Relaxed structures: Imm2 Cu2GeTe3(010) on F-43m AlSb(110)

1 cell of Cu2GeTe3(010) on 1 of AlSb(110), with [100] along [1-10]; the film is strained by +4.7% and +1.9% in the plane and −2.5% along its normal. The learned potential PET-MAD placed the film on the substrate, for up to three pairs of terminations. DFT then relaxed up to 6 Å on each side of the interface, with the rest of the substrate held and the rest of the film rigid, and the same atoms of each slab alone.

The interface (11 Al, 4 Cu, 2 Ge, 11 Sb and 6 Te atoms), relaxed in r2SCAN+rVV10:
34
Lattice="4.3594 0 0 0 6.1652 0 0 0 48" pbc="T T F"
Sb 2.175 1.735 6.779
Al 4.353 0.486 7.589
Al 2.182 3.056 9.107
Sb 0.002 4.606 9.245
Al 4.359 0.02 11.405
Sb 2.181 1.57 11.36
Al 2.18 3.083 13.562
Sb 0 4.624 13.562
Al 0 0 15.742
Sb 2.18 1.541 15.742
Al 2.18 3.083 17.921
Sb 0 4.624 17.921
Al 0 0 20.101
Sb 2.18 1.541 20.101
Al 2.18 3.083 22.281
Sb 0 4.624 22.281
Sb 2.175 1.538 24.451
Al 4.355 6.165 24.458
Al 2.172 3.06 26.641
Sb 4.351 4.607 26.631
Al 4.348 0.099 28.722
Sb 2.168 1.609 28.863
Te 4.345 4.535 30.838
Cu 2.166 3.163 30.875
Ge 4.342 6.153 32.947
Te 2.163 1.695 32.992
Cu 2.161 3.26 35.044
Te 4.34 4.644 35.089
Te 2.16 1.531 36.954
Cu 4.34 0.138 37.094
Ge 2.159 3.032 39.096
Te 4.338 4.666 39.108
Cu 4.34 0.577 40.528
Te 2.16 1.629 41.249

The strained slab of Imm2 Cu2GeTe3(010) alone (4 Cu, 2 Ge and 6 Te atoms), relaxed in r2SCAN+rVV10:
12
Lattice="4.3594 0 0 0 6.1652 0 0 0 24" pbc="T T F"
Te 4.339 4.691 6.806
Cu 2.159 3.654 7.485
Te 2.158 1.614 8.921
Ge 4.338 6.1 8.961
Cu 2.157 3.211 10.964
Te 4.337 4.602 11.11
Te 2.155 1.526 12.918
Cu 4.335 0.132 13.058
Ge 2.154 3.027 15.06
Te 4.333 4.66 15.072
Cu 4.335 0.571 16.492
Te 2.155 1.623 17.213
